Relaxed surfaces of SrAg9Zn2 (I41/amd)

Miller indices refer to the conventional cell with roughly a = 11.1 Å, c = 7.1 Å. A slab's termination, or an adsorbate's site, needn't be the most stable one. Unless it was free, the lattice is the bulk crystal's, which may come from another functional.

A (110) slab (72 Ag, 8 Sr and 16 Zn atoms), relaxed in PBEsol:
96
Lattice="7.1456 0 0 0 15.7057 0 0 0 31.1057" pbc="T T F"
Sr 6.252 9.816 8.046
Ag 2.68 9.816 8.063
Ag 3.956 7.302 8.367
Ag 1.404 12.33 8.367
Ag 4.597 4.669 8.712
Ag 0.763 14.963 8.712
Ag 1.989 5.414 8.979
Ag 3.371 14.218 8.979
Ag 6.567 6.59 9.055
Ag 5.938 13.042 9.055
Zn 1.689 7.892 9.624
Zn 3.67 11.74 9.624
Zn 7.005 4.047 9.665
Zn 5.499 15.585 9.665
Ag 0.419 1.463 10.198
Ag 4.94 2.463 10.198
Ag 4.067 9.137 10.38
Ag 1.292 10.496 10.38
Ag 3.051 0.544 10.776
Ag 2.308 3.382 10.776
Ag 6.698 8.438 11.1
Ag 5.807 11.195 11.1
Ag 0.88 5.915 11.648
Sr 4.419 5.918 11.638
Sr 0.94 13.714 11.638
Ag 4.48 13.718 11.648
Ag 5.847 0.58 12.237
Ag 6.658 3.346 12.237
Ag 2.218 8.448 12.291
Ag 3.141 11.184 12.291
Ag 1.368 1.351 12.884
Ag 3.991 2.575 12.884
Ag 4.876 9.149 13.1
Ag 0.483 10.483 13.1
Zn 1.804 3.971 13.447
Zn 3.555 15.661 13.447
Zn 0.016 7.905 13.701
Zn 5.344 11.728 13.701
Ag 6.689 5.283 14.133
Ag 5.816 14.35 14.133
Ag 2.266 6.559 14.229
Ag 3.093 13.074 14.229
Ag 4.053 4.503 14.827
Ag 1.307 15.129 14.827
Ag 4.927 7.254 15.025
Ag 0.432 12.378 15.025
Ag 2.68 1.963 15.452
Sr 6.252 1.963 15.463
Sr 2.68 9.816 15.643
Ag 6.252 9.816 15.654
Ag 1.354 4.526 16.08
Ag 4.005 15.107 16.08
Ag 0.48 7.276 16.279
Ag 4.879 12.356 16.279
Ag 5.839 5.221 16.877
Ag 6.666 14.411 16.877
Ag 3.116 6.497 16.973
Ag 2.243 13.135 16.973
Zn 1.771 0.052 17.404
Zn 3.588 3.875 17.404
Zn 5.377 7.809 17.659
Zn 7.128 11.824 17.659
Ag 4.056 1.296 18.005
Ag 1.303 2.631 18.005
Ag 0.418 9.204 18.222
Ag 4.941 10.428 18.222
Ag 6.714 0.596 18.815
Ag 5.791 3.331 18.815
Ag 3.085 8.433 18.868
Ag 2.274 11.199 18.868
Sr 0.846 5.861 19.468
Ag 4.452 5.865 19.457
Ag 0.907 13.767 19.457
Sr 4.513 13.771 19.468
Ag 2.234 0.585 20.006
Ag 3.125 3.342 20.006
Ag 5.881 8.397 20.33
Ag 6.624 11.235 20.33
Ag 4.865 1.284 20.726
Ag 0.494 2.643 20.726
Ag 1.368 9.316 20.908
Ag 3.992 10.316 20.908
Zn 3.433 7.732 21.441
Zn 1.927 11.9 21.441
Zn 0.098 0.039 21.482
Zn 5.262 3.887 21.482
Ag 2.994 5.189 22.051
Ag 5.561 6.365 22.127
Ag 6.943 13.267 22.127
Ag 2.365 14.443 22.051
Ag 1.024 7.11 22.394
Ag 4.335 12.522 22.394
Ag 0.383 4.477 22.738
Ag 4.976 15.155 22.738
Ag 6.252 1.963 23.043
Sr 2.68 1.963 23.06

A (110) slab (36 Ag, 4 Sr and 8 Zn atoms), relaxed in PBEsol with the first 20 atoms held:
48
Lattice="7.1456 0 0 3.5728 7.8529 0 0 0 30.476" pbc="T T F"
Ag 5.825 0.586 12.256
Ag 6.68 3.34 12.256
Ag 1.321 1.334 13.003
Ag 4.038 2.593 13.003
Zn 3.573 0 13.59
Zn 1.786 3.926 13.59
Ag 6.68 5.26 14.176
Ag 9.398 6.519 14.176
Ag 4.038 4.513 14.923
Ag 4.894 7.266 14.923
Ag 2.68 1.963 15.553
Sr 6.252 1.963 15.553
Ag 8.466 4.513 16.183
Ag 7.611 7.266 16.183
Ag 5.825 5.26 16.93
Ag 3.107 6.519 16.93
Zn 1.786 0 17.516
Zn 3.573 3.926 17.516
Ag 4.038 1.334 18.102
Ag 1.321 2.593 18.102
Sr 2.68 1.963 8.007
Ag 6.252 1.963 8.022
Ag 4.844 4.555 8.388
Ag 4.088 7.225 8.388
Ag 9.349 5.273 8.99
Ag 6.729 6.507 8.99
Zn 7.147 3.959 9.588
Zn 8.931 7.821 9.588
Ag 7.638 1.305 10.317
Ag 4.866 2.622 10.317
Ag 3.138 0.557 10.992
Ag 2.221 3.369 10.992
Sr 4.466 5.89 11.574
Ag 8.039 5.89 11.627
Ag 6.681 0.588 18.82
Ag 5.823 3.338 18.82
Ag 4.466 5.89 19.432
Sr 8.039 5.89 19.495
Ag 2.283 0.584 20.155
Ag 3.076 3.343 20.155
Ag 4.936 1.418 20.829
Ag 7.569 2.509 20.829
Zn 5.398 3.976 21.411
Zn 10.68 7.803 21.411
Ag 3.188 5.304 22.044
Ag 5.744 6.475 22.044
Ag 7.724 4.582 22.495
Ag 8.353 7.197 22.495

A (100) slab (36 Ag, 4 Sr and 8 Zn atoms), relaxed in PBEsol with the first 20 atoms held:
48
Lattice="7.1456 0 0 0 11.1056 0 0 0 25.1481" pbc="T T F"
Ag 1.321 0.528 10.538
Ag 1.321 5.025 10.538
Ag 5.825 6.081 10.538
Ag 5.825 10.577 10.538
Zn 3.573 0 11.895
Ag 2.68 2.776 11.895
Sr 6.252 2.776 11.895
Zn 3.573 5.553 11.895
Sr 0.893 8.329 11.895
Ag 4.466 8.329 11.895
Ag 1.321 0.528 13.253
Ag 1.321 5.025 13.253
Ag 5.825 6.081 13.253
Ag 5.825 10.577 13.253
Ag 4.038 1.419 14.143
Ag 4.038 4.134 14.143
Ag 3.107 6.972 14.143
Ag 3.107 9.687 14.143
Zn 1.786 2.776 14.672
Zn 5.359 8.329 14.672
Ag 2.227 0.522 7.775
Ag 2.227 5.031 7.775
Ag 4.919 6.075 7.775
Ag 4.919 10.584 7.775
Ag 6.703 1.413 8.61
Ag 6.703 4.14 8.61
Ag 0.443 6.965 8.61
Ag 0.443 9.693 8.61
Zn 1.785 2.776 9.104
Zn 5.36 8.329 9.104
Ag 4.05 1.43 9.63
Ag 4.05 4.123 9.63
Ag 3.095 6.982 9.63
Ag 3.095 9.676 9.63
Ag 6.645 1.405 15.142
Ag 6.645 4.148 15.142
Ag 0.5 6.958 15.142
Ag 0.5 9.7 15.142
Ag 2.271 0.522 16.207
Ag 2.271 5.031 16.207
Ag 4.875 6.075 16.207
Ag 4.875 10.584 16.207
Ag 0.843 2.776 17.22
Sr 4.448 2.776 17.228
Sr 2.697 8.329 17.228
Ag 6.302 8.329 17.22
Zn 0 0 17.397
Zn 0 5.553 17.397

A (101) slab (72 Ag, 8 Sr and 16 Zn atoms), relaxed in PBEsol:
96
Lattice="8.6274 0 0 -2.9591 16.9992 0 0 0 27.4183" pbc="T T F"
Zn 5.822 5.977 7.758
Ag -0.392 6.841 8.145
Ag 5.396 3.45 8.16
Ag 3.965 12.039 8.201
Ag -1.911 15.287 8.209
Sr 2.882 8.486 8.616
Sr 1.354 16.975 8.67
Ag 1.116 0.857 9.194
Ag 2.895 2.974 9.193
Ag -0.33 9.388 9.179
Ag 1.449 11.499 9.182
Ag 1.406 5.321 9.544
Ag 7.185 1.919 9.559
Ag 5.75 10.475 9.551
Ag -0.06 13.811 9.563
Ag 4.21 5.528 9.739
Ag 6.003 7.667 9.728
Ag 2.783 14.023 9.79
Ag 4.533 16.098 9.784
Ag 7.217 4.805 10
Ag 5.683 13.37 10.038
Zn 0.732 2.997 10.716
Zn 5.068 3.07 10.725
Zn -0.06 7.231 10.709
Zn -0.715 11.5 10.732
Zn 3.606 11.589 10.728
Zn -1.557 15.713 10.742
Ag 5.764 0.554 11.537
Ag 2.879 1.199 11.517
Ag 2.537 6.971 11.518
Ag 4.301 9.068 11.514
Ag 1.42 9.697 11.497
Ag 1.045 15.461 11.539
Ag -0.027 0.668 11.887
Ag 2.916 4.157 11.863
Ag -1.493 9.159 11.866
Ag 1.439 12.655 11.891
Ag 7.228 3.03 12.345
Ag 0.352 5.103 12.327
Ag 5.762 11.53 12.329
Ag -1.13 13.602 12.346
Sr 5.716 6.065 12.9
Sr 4.235 14.586 12.927
Ag 4.642 2.649 13.324
Ag 0.295 7.712 13.309
Ag 3.182 11.141 13.308
Ag -1.203 16.216 13.327
Zn 4.306 0.003 13.719
Zn 2.842 8.496 13.7
Ag 6.853 0.788 14.11
Ag 2.506 5.851 14.094
Ag 5.392 9.283 14.092
Ag 1.006 14.358 14.11
Sr 1.432 2.434 14.518
Sr -0.046 10.913 14.492
Ag 6.796 3.397 15.091
Ag -0.08 5.47 15.073
Ag 5.319 11.897 15.073
Ag -1.573 13.969 15.089
Ag 7.175 7.831 15.531
Ag 2.749 12.843 15.528
Ag 4.232 4.343 15.555
Ag 5.682 16.34 15.552
Ag 4.611 1.529 15.9
Ag 4.269 7.301 15.902
Ag 1.383 7.946 15.882
Ag 3.143 10.038 15.879
Ag 2.769 15.802 15.921
Ag -0.113 16.431 15.904
Zn 7.208 1.268 16.709
Zn 2.079 5.43 16.693
Zn 6.416 5.503 16.702
Zn 5.746 9.785 16.677
Zn 0.583 13.91 16.69
Zn 4.904 13.999 16.687
Ag -0.069 3.694 17.419
Ag -1.495 12.129 17.381
Ag -0.345 9.401 17.635
Ag 1.406 11.476 17.628
Ag 1.145 0.833 17.691
Ag 2.938 2.971 17.679
Ag 5.742 3.179 17.874
Ag -0.037 6.581 17.859
Ag 4.248 11.688 17.856
Ag -1.562 15.023 17.868
Ag 4.253 5.526 18.226
Ag 6.031 7.642 18.224
Ag 2.74 14 18.236
Ag 4.519 16.111 18.239
Sr 2.835 8.524 18.749
Sr 4.265 0.014 18.802
Ag 6.1 10.212 19.21
Ag 0.224 13.459 19.217
Ag 7.54 1.659 19.273
Ag 1.752 5.05 19.259
Zn 1.326 2.522 19.661

A (211) slab (54 Ag, 6 Sr and 12 Zn atoms), relaxed in PBEsol with the first 24 atoms held:
72
Lattice="8.6274 0 0 4.1887 12.5239 0 0 0 26.9697" pbc="T T F"
Sr 1.417 2.498 11.778
Ag 4.241 4.728 11.806
Ag 6.807 3.64 11.889
Ag 6.867 0.874 12.239
Zn 4.314 0 12.288
Zn 2.094 6.262 12.288
Zn 6.408 6.262 12.288
Ag 5.949 11.65 12.337
Ag 6.009 8.884 12.687
Ag 8.575 7.796 12.77
Sr 11.399 10.026 12.798
Ag 4.595 2.395 13.463
Ag 4.262 7.061 13.684
Ag 8.565 5.031 13.817
Ag 8.161 10.379 13.89
Ag 8.614 0.29 14.233
Ag 2.821 4.495 14.194
Zn 7.148 2.533 14.327
Ag 5.682 4.777 14.421
Ag 2.847 0.571 14.46
Ag 5.731 0.036 14.837
Ag 10.323 7.212 14.764
Ag 5.595 10.53 14.97
Ag 1.073 2.672 15.191
Ag 11.406 12.341 7.827
Sr 8.509 9.898 7.948
Ag 5.331 11.163 7.955
Zn 2.857 7.409 8.244
Ag 5.286 8.357 8.19
Zn 4.969 1.078 8.316
Ag 8.96 6.548 8.335
Zn 0.861 1.228 8.388
Ag 2.964 2.736 8.701
Ag 9.052 3.793 8.76
Sr 5.769 4.939 8.857
Ag 11.71 9.861 9.156
Ag 7.208 2.005 9.588
Ag 2.533 5.298 9.731
Ag 7.094 12.497 9.768
Ag 7.128 7.732 10.11
Ag 9.977 11.865 10.147
Zn 5.629 9.957 10.27
Ag 10.012 8.093 10.395
Ag 4.152 12.191 10.406
Ag 4.672 2.157 10.71
Ag 4.239 7.481 10.786
Ag 8.575 5.482 10.931
Ag 8.174 10.119 11.148
Sr 7.109 7.562 15.836
Ag 3.821 8.704 15.917
Ag 9.886 9.781 15.898
Zn 9.91 5.09 16.347
Ag 3.949 5.954 16.271
Zn 12.074 11.326 16.345
Ag 7.383 4.164 16.428
Zn 7.775 11.345 16.383
Ag 7.509 1.382 16.723
Ag 1.421 0.336 16.873
Sr 4.193 2.542 16.862
Ag 10.131 7.476 17.621
Ag 5.673 10.016 17.798
Ag 9.952 12.127 17.798
Ag 1.006 2.921 18.001
Ag 5.621 5.305 18.365
Zn 4.309 7.595 18.357
Ag 8.569 9.725 18.381
Ag 11.458 9.789 18.382
Ag 2.737 5.126 18.592
Ag 8.469 5.449 18.615
Ag 7.369 12.216 18.804
Ag 6.91 2.929 18.87
Ag 6.891 7.701 18.953

A (310) slab (54 Ag, 6 Sr and 12 Zn atoms), relaxed in PBEsol with the first 28 atoms held:
72
Lattice="7.1456 0 0 3.5728 17.5595 0 0 0 26.0407" pbc="T T F"
Ag 6.68 2.391 11.212
Sr 2.68 9.658 11.264
Ag 6.252 9.658 11.264
Ag 6.68 16.924 11.317
Ag 2.252 6.093 11.507
Ag 4.894 7.096 11.841
Zn 1.786 3.512 12.142
Ag 6.68 4.967 12.071
Zn 7.146 12.292 12.142
Ag 4.038 2.057 12.214
Ag 9.398 17.488 12.443
Ag 1.321 0.93 12.778
Ag 7.611 7.659 12.968
Sr 4.466 14.926 13.02
Ag 8.039 14.926 13.02
Ag 4.038 4.633 13.073
Ag 4.894 11.361 13.263
Ag 9.398 12.364 13.597
Ag 7.611 10.235 13.826
Zn 3.573 0 13.898
Zn 5.359 8.78 13.898
Ag 3.107 7.325 13.97
Ag 1.321 5.196 14.199
Ag 5.825 6.198 14.533
Ag 6.68 12.927 14.724
Ag 2.68 2.634 14.776
Sr 6.252 2.634 14.776
Ag 3.107 9.901 14.829
Sr 6.279 16.647 8.01
Ag 2.853 9.482 8.102
Ag 5.863 13.112 8.057
Ag 9.775 16.739 8.073
Ag 8.503 14.191 8.309
Ag 3.193 12.119 8.518
Zn 7.136 1.731 8.672
Ag 7.406 8.941 8.741
Zn 5.271 10.481 8.675
Ag 2.204 6.938 8.933
Ag 4.827 7.895 9.211
Ag 7.689 11.583 9.441
Ag 4.021 14.666 9.393
Ag 0.936 4.353 9.631
Sr 4.464 4.407 9.628
Ag 4.838 0.944 9.7
Ag 2.242 1.869 9.994
Zn 7.054 6.842 10.235
Ag 4.085 17.229 10.398
Ag 6.695 14.342 10.453
Zn 8.941 15.784 10.458
Ag 4.907 12.238 10.696
Ag 9.387 13.182 11.005
Ag 9.372 16.651 15.032
Ag 1.339 0.056 15.333
Ag 6.678 15.484 15.57
Zn 8.947 14.027 15.655
Zn 3.479 5.447 15.795
Ag 4.033 12.541 15.76
Ag 5.873 10.44 16.014
Ag 8.511 11.432 16.327
Ag 4.555 7.912 16.399
Sr 8.044 7.875 16.419
Ag 4.033 15.154 16.544
Ag 4.116 0.755 16.58
Ag 1.248 4.408 16.833
Ag 5.777 5.361 17.113
Ag 3.82 3.377 17.321
Zn 3.575 10.279 17.314
Zn 1.689 1.83 17.354
Ag 6.766 0.185 17.485
Ag 8.474 15.757 17.628
Ag 6.417 2.819 17.933
Ag 5.836 16.788 17.92

A (321) slab (72 Ag, 8 Sr and 16 Zn atoms), relaxed in PBEsol with the first 38 atoms held:
96
Lattice="8.6274 0 0 1.2296 18.0572 0 0 0 26.7245" pbc="T T F"
Ag 3.115 8.942 11.377
Ag 1.341 11.153 11.616
Ag 8.843 13.928 11.557
Sr 5.731 4.026 11.835
Ag 4.202 11.479 11.773
Ag 0.341 2.888 11.984
Ag 8.429 16.697 12.065
Zn 0.74 0.243 12.188
Zn 5.053 0.243 12.188
Zn 5.668 9.272 12.188
Ag 2.907 1.847 12.311
Ag 2.368 15.656 12.392
Sr 5.606 14.518 12.542
Ag 7.135 7.065 12.603
Ag 2.493 4.616 12.819
Ag 1.368 7.391 12.761
Ag 8.221 9.602 12.999
Ag 4.251 6.954 13.249
Ag 7.221 1.337 13.367
Ag 2.428 13.041 13.357
Zn 8.502 12.2 13.602
Ag 8.554 5.007 13.837
Ag 5.949 11.36 13.848
Ag 4.126 17.447 13.956
Ag 8.784 14.798 14.206
Ag 4.655 1.728 14.386
Ag 7.01 17.01 14.444
Ag 1.243 17.336 14.602
Sr 2.772 9.882 14.663
Ag 6.009 8.745 14.813
Ag 4.241 4.497 14.893
Zn 2.094 6.1 15.017
Zn 6.408 6.1 15.017
Zn 2.709 15.129 15.017
Ag 8.575 7.704 15.14
Ag 6.807 3.456 15.22
Sr 1.417 2.318 15.37
Ag 4.175 12.922 15.432
Ag 8.169 1.292 7.854
Zn 5.759 0.475 8.003
Ag 7.112 11.471 8.339
Ag 4.474 17.683 8.288
Ag 6.106 3.108 8.565
Ag 1.464 5.831 8.643
Ag 4.384 5.289 8.82
Ag 3.256 8.002 8.754
Ag 7.156 5.633 8.953
Ag 2.718 10.831 9.222
Sr 1.309 16.203 9.152
Zn 8.645 3.482 9.28
Zn 9.252 12.423 9.335
Ag 4.585 15.102 9.317
Zn 4.949 12.515 9.397
Ag 7.149 14.07 9.422
Ag 5.287 9.867 9.564
Ag 1.455 1.236 9.749
Sr 8.587 8.691 9.757
Ag 4.314 1.565 9.934
Ag 6.697 16.783 9.918
Ag 2.569 3.733 10.17
Ag 5.464 7.25 10.447
Ag 7.184 1.098 10.503
Ag 2.752 13.484 10.472
Zn 2.953 6.328 10.829
Ag 4.115 17.248 11.041
Ag 8.866 5.494 11.074
Ag 7.078 11.591 11.203
Ag 8.147 10.482 15.648
Ag 7.019 13.259 15.575
Ag 5.257 15.464 15.842
Ag 1.295 12.798 16.003
Ag 6.902 0.846 16.13
Ag 4.29 7.123 16.22
Zn 4.218 0.035 16.379
Ag 5.622 10.93 16.739
Ag 8.609 5.237 16.761
Ag 2.929 17.148 16.753
Ag 4.541 2.668 17.065
Ag 2.884 4.977 17.337
Ag 1.686 7.566 17.253
Ag 5.806 5.096 17.399
Sr 8.416 15.715 17.452
Ag 3.089 14.528 17.64
Ag 3.753 9.285 17.784
Ag 1.206 10.292 17.795
Zn 3.413 11.877 17.812
Zn 7.22 2.925 17.858
Sr 7.058 8.22 17.945
Zn 7.756 11.978 17.866
Ag 5.661 13.571 17.986
Ag 8.632 0.722 18.231
Ag 2.797 1.013 18.411
Ag 1.14 3.231 18.409
Ag 5.138 16.406 18.453
Ag 5.697 0.573 18.566
Ag 1.263 12.913 18.868

A (001) slab (54 Ag, 6 Sr and 12 Zn atoms), relaxed in PBEsol with the first 30 atoms held:
72
Lattice="11.1056 0 0 0 11.1056 0 0 0 25.6907" pbc="T T F"
Ag 3.305 1.419 10.845
Ag 7.801 1.419 10.845
Ag 3.305 4.134 10.845
Ag 7.801 4.134 10.845
Sr 0 2.776 11.273
Ag 5.553 8.329 11.273
Ag 1.358 6.081 11.7
Ag 9.748 6.081 11.7
Ag 1.358 10.577 11.7
Ag 9.748 10.577 11.7
Zn 2.776 8.329 12.166
Zn 8.329 8.329 12.166
Ag 4.195 6.081 12.632
Ag 6.91 6.081 12.632
Ag 4.195 10.577 12.632
Ag 6.91 10.577 12.632
Sr 5.553 2.776 13.059
Ag 0 8.329 13.059
Ag 2.248 1.419 13.487
Ag 8.858 1.419 13.487
Ag 2.248 4.134 13.487
Ag 8.858 4.134 13.487
Zn 0 0 13.952
Zn 0 5.553 13.952
Ag 2.248 6.972 14.418
Ag 8.858 6.972 14.418
Ag 2.248 9.687 14.418
Ag 8.858 9.687 14.418
Ag 0 2.776 14.846
Sr 5.553 8.329 14.846
Sr 5.553 8.329 7.982
Ag 4.162 0.622 8.228
Ag 6.944 0.622 8.228
Ag 0 2.776 8.171
Ag 4.162 4.93 8.228
Ag 6.944 4.93 8.228
Zn 2.642 2.776 8.588
Zn 8.464 2.776 8.588
Ag 1.372 0.459 9.013
Ag 9.733 0.459 9.013
Ag 1.372 5.094 9.013
Ag 9.733 5.094 9.013
Ag 5.553 2.776 9.514
Sr 0 8.329 9.552
Ag 3.287 6.966 9.903
Ag 7.819 6.966 9.903
Ag 3.287 9.692 9.903
Ag 7.819 9.692 9.903
Zn 5.553 5.587 10.383
Zn 5.553 11.071 10.383
Ag 4.201 0.481 15.229
Ag 6.904 0.481 15.229
Ag 4.201 5.072 15.229
Ag 6.904 5.072 15.229
Zn 2.814 2.776 15.71
Zn 8.291 2.776 15.71
Ag 1.368 0.575 16.194
Ag 9.737 0.575 16.194
Ag 1.368 4.978 16.194
Ag 9.737 4.978 16.194
Ag 5.553 2.776 16.449
Sr 0 8.329 16.556
Ag 3.207 6.969 17.061
Ag 7.898 6.969 17.061
Ag 3.207 9.69 17.061
Ag 7.898 9.69 17.061
Zn 5.553 5.871 17.468
Zn 5.553 10.788 17.468
Ag 3.53 1.357 17.828
Ag 7.576 1.357 17.828
Ag 3.53 4.196 17.828
Ag 7.576 4.196 17.828

A (112) slab (72 Ag, 8 Sr and 16 Zn atoms), relaxed in PBEsol with the first 34 atoms held:
96
Lattice="8.6274 0 0 0 15.7057 0 0 0 28.6651" pbc="T T F"
Ag 7.874 2.593 12.526
Ag 3.561 13.113 12.526
Zn 2.834 0 12.707
Zn 7.148 0 12.707
Ag 4.991 1.963 12.707
Sr 0.677 5.89 12.707
Sr 4.991 9.816 12.707
Ag 0.677 13.743 12.707
Ag 2.108 2.593 12.887
Ag 6.421 13.113 12.887
Ag 3.855 4.513 13.683
Ag 6.067 6.519 13.666
Ag 1.753 9.186 13.666
Ag 8.169 11.193 13.683
Ag 0.688 0.586 14.204
Ag 5.001 15.119 14.204
Zn 6.408 3.926 14.333
Zn 2.094 11.779 14.333
Ag 3.501 7.266 14.461
Ag 7.815 8.439 14.461
Ag 6.749 1.334 14.999
Ag 0.334 3.34 14.983
Ag 4.647 12.366 14.983
Ag 2.435 14.372 14.999
Ag 2.081 5.26 15.778
Ag 6.395 10.446 15.778
Sr 3.511 1.963 15.959
Ag 7.825 5.89 15.959
Zn 1.355 7.853 15.959
Zn 5.668 7.853 15.959
Ag 3.511 9.816 15.959
Sr 7.825 13.743 15.959
Ag 4.942 5.26 16.139
Ag 0.628 10.446 16.139
Ag 3.869 0.654 7.955
Zn 0.781 3.949 7.95
Zn 5.095 11.757 7.95
Ag 8.183 15.052 7.955
Ag 1.23 1.388 8.441
Ag 5.543 14.318 8.441
Ag 3.282 3.373 8.503
Ag 7.596 12.332 8.503
Ag 4.974 5.4 9.31
Ag 0.66 10.306 9.31
Sr 6.54 1.969 9.429
Sr 2.227 13.736 9.429
Ag 7.809 5.223 9.537
Ag 3.495 10.482 9.537
Ag 2.105 5.885 9.581
Zn 0.048 7.697 9.556
Zn 4.362 8.009 9.556
Ag 6.419 9.821 9.581
Ag 3.244 1.408 10.492
Ag 0.964 3.349 10.483
Ag 5.278 12.357 10.483
Ag 7.558 14.298 10.492
Ag 6.478 7.232 10.91
Ag 2.165 8.474 10.91
Zn 3.558 3.975 11.086
Zn 7.872 11.731 11.086
Ag 0.664 0.585 11.17
Ag 4.978 15.12 11.17
Ag 6.122 4.506 11.704
Ag 1.809 11.2 11.704
Ag 3.895 6.561 11.786
Ag 8.209 9.144 11.786
Ag 0.29 1.283 16.871
Ag 6.708 3.353 16.947
Ag 2.394 12.353 16.947
Ag 4.604 14.423 16.871
Ag 3.517 7.262 17.451
Ag 7.83 8.444 17.451
Zn 0.655 3.871 17.565
Zn 4.968 11.835 17.565
Ag 6.341 0.619 17.752
Ag 2.028 15.086 17.752
Ag 0.923 6.454 18.177
Ag 5.237 9.252 18.177
Ag 3.202 4.54 18.286
Ag 7.516 11.166 18.286
Ag 2.107 1.978 19.006
Ag 4.952 2.636 19.029
Ag 0.638 13.07 19.029
Ag 6.421 13.728 19.006
Zn 4.138 0.156 19.106
Zn 8.451 15.55 19.106
Sr 6.268 5.912 19.197
Sr 1.955 9.793 19.197
Ag 7.838 2.465 19.335
Ag 3.524 13.241 19.335
Ag 1 4.461 20.108
Ag 2.933 6.6 20.148
Ag 7.246 9.105 20.148
Ag 5.314 11.245 20.108
Ag 0.305 7.122 20.756
Ag 4.619 8.584 20.756

A (301) slab (72 Ag, 8 Sr and 16 Zn atoms), relaxed in PBEsol with the first 35 atoms held:
96
Lattice="11.1056 0 0 5.5528 12.0713 0 0 0 27.9131" pbc="T T F"
Zn 8.329 11.762 11.585
Ag 6.972 1.107 11.723
Ag 9.687 1.107 11.723
Sr 8.329 6.52 11.996
Ag 1.419 1.934 12.152
Ag 4.134 1.934 12.152
Ag 6.081 3.929 12.183
Ag 10.577 3.929 12.183
Ag 13.882 8.106 12.817
Ag 6.081 11.523 13.059
Ag 10.577 11.523 13.059
Zn 8.329 2.863 13.228
Zn 5.553 8.899 13.228
Zn 11.106 8.899 13.228
Ag 5.025 6.275 13.398
Ag 11.634 6.275 13.398
Ag 8.329 9.692 13.639
Ag 6.081 1.797 14.274
Ag 10.577 1.797 14.274
Ag 4.134 3.793 14.305
Ag 12.524 3.793 14.305
Sr 13.882 11.278 14.461
Ag 6.972 4.62 14.733
Ag 9.687 4.62 14.733
Zn 2.776 6.036 14.872
Ag 6.972 7.451 15.01
Ag 9.687 7.451 15.01
Sr 2.776 0.793 15.283
Ag 4.134 8.278 15.439
Ag 12.524 8.278 15.439
Ag 6.081 10.274 15.47
Ag 10.577 10.274 15.47
Ag 8.329 2.379 16.104
Ag 5.025 5.796 16.346
Ag 11.634 5.796 16.346
Ag 4.977 1.314 7.738
Ag 11.681 1.314 7.738
Ag 6.945 3.273 7.869
Ag 9.714 3.273 7.869
Ag 4.129 3.973 8.136
Ag 12.529 3.973 8.136
Sr 8.329 10.634 8.146
Zn 8.329 5.436 8.545
Ag 4.153 6.789 8.465
Ag 12.506 6.789 8.465
Sr 8.329 0.23 8.774
Ag 6.968 7.635 8.948
Ag 9.69 7.635 8.948
Ag 5.073 9.632 8.873
Ag 11.585 9.632 8.873
Ag 2.776 1.748 9.547
Ag 6.004 5.196 9.787
Ag 10.654 5.196 9.787
Zn 13.882 8.665 9.774
Zn 5.499 2.581 9.967
Zn 11.16 2.581 9.967
Ag 6.048 11.996 10.064
Ag 10.61 11.996 10.064
Ag 8.329 3.357 10.437
Ag 4.98 7.556 10.986
Ag 11.679 7.556 10.986
Ag 6.966 9.543 11.043
Ag 9.693 9.543 11.043
Sr 2.776 4.923 11.13
Ag 12.531 10.351 11.415
Ag 15.233 10.351 11.415
Zn 8.329 9.287 16.487
Zn 5.508 3.174 16.552
Zn 11.15 3.174 16.552
Ag 5.998 0.573 16.688
Ag 10.661 0.573 16.688
Ag 2.776 3.949 16.864
Ag 6.098 8.152 17.533
Ag 10.56 8.152 17.533
Ag 12.518 10.156 17.48
Ag 15.246 10.156 17.48
Sr 8.329 5.506 17.703
Zn 8.329 0.356 18.043
Ag 6.979 10.994 18.084
Ag 9.679 10.994 18.084
Ag 1.385 1.764 18.492
Ag 4.168 1.764 18.492
Sr 13.882 7.133 18.564
Ag 6.947 2.521 18.682
Ag 9.711 2.521 18.682
Ag 5.07 4.561 18.825
Ag 11.588 4.561 18.825
Ag 8.329 8.66 19.224
Zn 2.776 3.73 19.621
Ag 11.735 12.054 19.576
Ag 16.029 12.054 19.576
Zn 5.419 9.439 19.764
Zn 11.239 9.439 19.764
Ag 6.109 6.871 19.88
Ag 10.55 6.871 19.88
Ag 13.882 10.279 19.929
